Relaxed structures: P-3m1 La2O3(01-11) on Fm-3m SrO(100)

3 cells of La2O3(01-11) on 6 of SrO(100), with [11-2-3] along [011]; the film is strained by +1.4% and −4.3% in the plane and +2.9% along its normal. The learned potential PET-MAD placed the film on the substrate, for up to three pairs of terminations. DFT then relaxed up to 6 Å on each side of the interface, with the rest of the substrate held and the rest of the film rigid, and the same atoms of each slab alone.

The interface (42 La, 105 O and 42 Sr atoms), relaxed in r2SCAN+rVV10:
189
Lattice="-7.2816 0 0 -3.6408 -10.9224 0 0 0 51.2" pbc="T T F"
Sr -7.282 -7.282 6.817
Sr -3.641 -7.282 6.817
Sr -7.282 -3.641 6.817
Sr -3.641 -3.641 6.817
Sr -3.641 0 6.817
Sr 0 0 6.817
O -9.103 -9.106 6.888
O -5.462 -9.106 6.888
O -5.462 -5.466 6.888
O -1.822 -5.466 6.888
O -5.462 -1.825 6.888
O -1.821 -1.825 6.888
O -7.283 -10.921 9.368
O -3.642 -10.921 9.368
Sr -9.102 -9.1 9.367
Sr -5.461 -9.1 9.367
O -7.283 -7.28 9.368
O -3.642 -7.28 9.368
Sr -5.461 -5.46 9.367
Sr -1.82 -5.46 9.367
O -7.283 -3.639 9.368
O -3.642 -3.639 9.368
Sr -5.461 -1.819 9.367
Sr -1.82 -1.819 9.367
O -9.102 -9.102 11.948
O -5.461 -9.102 11.948
Sr -7.282 -7.282 11.948
Sr -3.641 -7.282 11.948
O -5.461 -5.461 11.948
O -1.82 -5.461 11.948
Sr -7.282 -3.641 11.948
Sr -3.641 -3.641 11.948
O -5.461 -1.82 11.948
O -1.82 -1.82 11.948
Sr -3.641 0 11.948
Sr 0 0 11.948
Sr -9.102 -9.102 14.523
Sr -5.461 -9.102 14.523
O -7.282 -7.282 14.523
O -3.641 -7.282 14.523
Sr -5.461 -5.461 14.523
Sr -1.82 -5.461 14.523
O -7.282 -3.641 14.523
O -3.641 -3.641 14.523
Sr -5.461 -1.82 14.523
Sr -1.82 -1.82 14.523
O -3.641 0 14.523
O 0 0 14.523
O -9.102 -9.102 17.097
O -5.461 -9.102 17.097
Sr -7.282 -7.282 17.097
Sr -3.641 -7.282 17.097
O -5.461 -5.461 17.097
O -1.82 -5.461 17.097
Sr -7.282 -3.641 17.097
Sr -3.641 -3.641 17.097
O -5.461 -1.82 17.097
O -1.82 -1.82 17.097
Sr -3.641 0 17.097
Sr 0 0 17.097
Sr -5.412 -9.104 19.636
O -7.285 -7.305 19.628
O -3.644 -0.029 19.614
Sr -9.091 -9.103 19.663
O -3.61 -7.274 19.712
Sr -5.485 -5.457 19.665
Sr -1.823 -5.457 19.682
O -7.322 -3.616 19.681
O -3.643 -3.621 19.679
Sr -5.488 -1.833 19.685
Sr -1.804 -1.812 19.668
O -7.247 -0.013 19.672
O -5.332 -9.16 22.047
O -5.585 -5.513 22.114
Sr -3.555 -0.02 22.095
Sr -7.207 -7.337 22.152
O -1.875 -5.44 22.211
Sr -3.757 -3.7 22.226
Sr -10.817 -10.832 22.328
O -8.994 -9.087 22.333
Sr -3.618 -7.253 22.263
Sr -7.415 -3.614 22.292
O -5.542 -1.879 22.281
O -1.773 -1.728 22.47
O -3.853 -0.461 24.402
O -6.361 -7.731 24.529
O -4.621 -4.129 24.469
La -6.448 -5.496 25.037
O -7.79 -3.419 25.032
La -5.432 -1.969 24.989
O -10.563 -10.755 25.058
La -8.102 -9.222 25.056
La -1.787 -1.227 25.115
O -9.516 -7.257 25.422
La -4.394 -8.515 25.666
La -2.826 -4.885 25.678
O -5.95 -10.059 26.282
O -4.681 -6.211 26.338
O -3.225 -2.611 26.327
O -7.35 -5.622 27.27
O -6.039 -2.033 27.3
O -8.561 -9.358 27.36
La -10.255 -10.828 28.138
La -8.989 -7.164 28.102
La -7.779 -3.431 28.119
O -4.144 -8.531 28.227
O -2.866 -4.89 28.298
La -6.5 -9.97 28.527
La -4.013 -2.627 28.532
La -5.293 -6.257 28.572
O -1.589 -1.234 28.559
O -6.961 -7.748 29.276
O -5.748 -4.079 29.285
O -4.561 -0.484 29.299
O -10.721 -10.75 30.417
O -9.507 -7.109 30.417
O -8.294 -3.469 30.417
La -3.935 -8.579 31.168
La -2.721 -4.938 31.168
La -1.507 -1.297 31.168
O -6.309 -9.96 31.385
O -5.096 -6.319 31.385
O -3.882 -2.678 31.385
La -7.472 -7.701 31.599
La -6.258 -4.06 31.599
La -5.045 -0.419 31.599
O -9.182 -9.171 32.353
O -7.969 -5.53 32.353
O -6.755 -1.889 32.353
O -4.422 -8.496 33.471
O -3.209 -4.856 33.471
O -1.995 -1.215 33.471
La -6.131 -9.966 34.221
La -4.918 -6.325 34.221
La -3.704 -2.684 34.221
O -7.293 -7.706 34.439
O -6.079 -4.065 34.439
O -4.866 -0.424 34.439
La -9.669 -9.088 34.652
La -8.455 -5.447 34.652
La -7.242 -1.806 34.652
O -4.098 -10.557 35.406
O -2.884 -6.917 35.406
O -1.67 -3.276 35.406
O -6.619 -9.883 36.524
O -5.406 -6.242 36.524
O -4.192 -2.602 36.524
La -7.115 -7.712 37.275
La -5.901 -4.071 37.275
La -4.687 -0.43 37.275
O -9.489 -9.093 37.493
O -8.276 -5.452 37.493
O -7.062 -1.811 37.493
La -4.584 -10.475 37.706
La -3.371 -6.834 37.706
La -2.157 -3.193 37.706
O -5.081 -8.303 38.46
O -3.867 -4.663 38.46
O -2.654 -1.022 38.46
O -7.635 -7.671 39.556
O -6.421 -4.03 39.556
O -5.208 -0.389 39.556
La -9.322 -9.13 40.282
La -8.109 -5.489 40.282
La -6.895 -1.848 40.282
O -4.418 -10.539 40.646
O -3.204 -6.898 40.646
O -1.991 -3.257 40.646
La -5.604 -8.275 40.792
La -4.391 -4.634 40.792
La -3.177 -0.993 40.792
O -7.328 -9.726 41.484
O -6.114 -6.085 41.484
O -4.9 -2.444 41.484
O -9.799 -9.157 42.554
O -8.586 -5.516 42.554
O -7.372 -1.875 42.554
La -4.203 -10.608 43.25
La -2.99 -6.968 43.25
La -1.776 -3.327 43.25
O -5.245 -8.301 43.362
O -4.031 -4.66 43.362
O -2.817 -1.02 43.362
La -7.861 -9.786 43.786
La -6.648 -6.145 43.786
La -5.434 -2.504 43.786
O -8.336 -7.592 44.425
O -7.123 -3.951 44.425
O -5.909 -0.311 44.425

The strained slab of P-3m1 La2O3(01-11) alone (42 La and 63 O atoms), relaxed in r2SCAN+rVV10:
105
Lattice="-7.2816 0 0 -3.6408 -10.9224 0 0 0 33.6" pbc="T T F"
O -6.168 -7.848 6.778
O -4.952 -4.208 6.778
O -3.739 -0.567 6.777
La -7.845 -9.295 7.438
La -6.63 -5.654 7.438
La -5.417 -2.014 7.438
O -10.462 -10.782 7.833
O -9.251 -7.144 7.833
O -8.034 -3.501 7.832
La -4.219 -8.475 7.95
La -1.792 -1.193 7.949
La -3.005 -4.835 7.951
O -5.904 -9.931 8.661
O -4.691 -6.289 8.661
O -3.476 -2.649 8.661
O -8.402 -9.351 9.73
O -7.19 -5.71 9.729
O -5.974 -2.069 9.729
La -10.121 -10.807 10.437
La -8.908 -7.167 10.437
La -7.694 -3.525 10.437
O -4.021 -8.54 10.586
O -2.808 -4.899 10.585
O -1.593 -1.259 10.586
La -6.4 -9.942 10.942
La -5.187 -6.301 10.941
La -3.972 -2.66 10.942
O -6.87 -7.767 11.681
O -5.656 -4.126 11.681
O -4.442 -0.486 11.681
O -10.662 -10.77 12.779
O -9.449 -7.129 12.779
O -8.235 -3.489 12.779
La -3.876 -8.599 13.53
La -2.663 -4.958 13.53
La -1.449 -1.317 13.53
O -6.251 -9.98 13.747
O -5.037 -6.339 13.747
O -3.824 -2.698 13.747
La -7.414 -7.721 13.961
La -6.2 -4.08 13.961
La -4.986 -0.439 13.961
O -9.124 -9.191 14.715
O -7.91 -5.55 14.715
O -6.697 -1.909 14.715
O -4.364 -8.516 15.833
O -3.15 -4.875 15.833
O -1.937 -1.234 15.833
La -6.073 -9.985 16.584
La -4.859 -6.345 16.584
La -3.646 -2.704 16.584
O -7.234 -7.726 16.801
O -6.021 -4.085 16.801
O -4.807 -0.444 16.801
La -9.61 -9.107 17.014
La -8.397 -5.467 17.014
La -7.183 -1.826 17.014
O -4.039 -10.577 17.768
O -2.825 -6.937 17.768
O -1.612 -3.296 17.768
O -6.561 -9.903 18.887
O -5.347 -6.262 18.887
O -4.133 -2.621 18.887
La -7.056 -7.731 19.637
La -5.842 -4.09 19.637
La -4.629 -0.45 19.637
O -9.431 -9.112 19.855
O -8.217 -5.472 19.855
O -7.004 -1.831 19.855
La -4.526 -10.494 20.068
La -3.312 -6.854 20.068
La -2.098 -3.213 20.068
O -5.022 -8.323 20.822
O -3.809 -4.683 20.822
O -2.595 -1.042 20.822
O -7.577 -7.69 21.919
O -6.363 -4.05 21.919
O -5.15 -0.409 21.919
La -9.264 -9.15 22.644
La -8.05 -5.509 22.644
La -6.837 -1.868 22.644
O -4.36 -10.558 23.008
O -3.146 -6.918 23.008
O -1.932 -3.277 23.008
La -5.546 -8.294 23.154
La -4.332 -4.654 23.154
La -3.119 -1.013 23.154
O -7.269 -9.745 23.847
O -6.056 -6.105 23.847
O -4.842 -2.464 23.847
O -9.741 -9.176 24.916
O -8.527 -5.536 24.916
O -7.314 -1.895 24.916
La -4.145 -10.628 25.612
La -2.931 -6.987 25.612
La -1.718 -3.347 25.612
O -5.186 -8.321 25.724
O -3.972 -4.68 25.724
O -2.759 -1.039 25.724
La -7.803 -9.806 26.148
La -6.589 -6.165 26.148
La -5.375 -2.524 26.148
O -8.278 -7.612 26.787
O -7.064 -3.971 26.787
O -5.851 -0.331 26.787
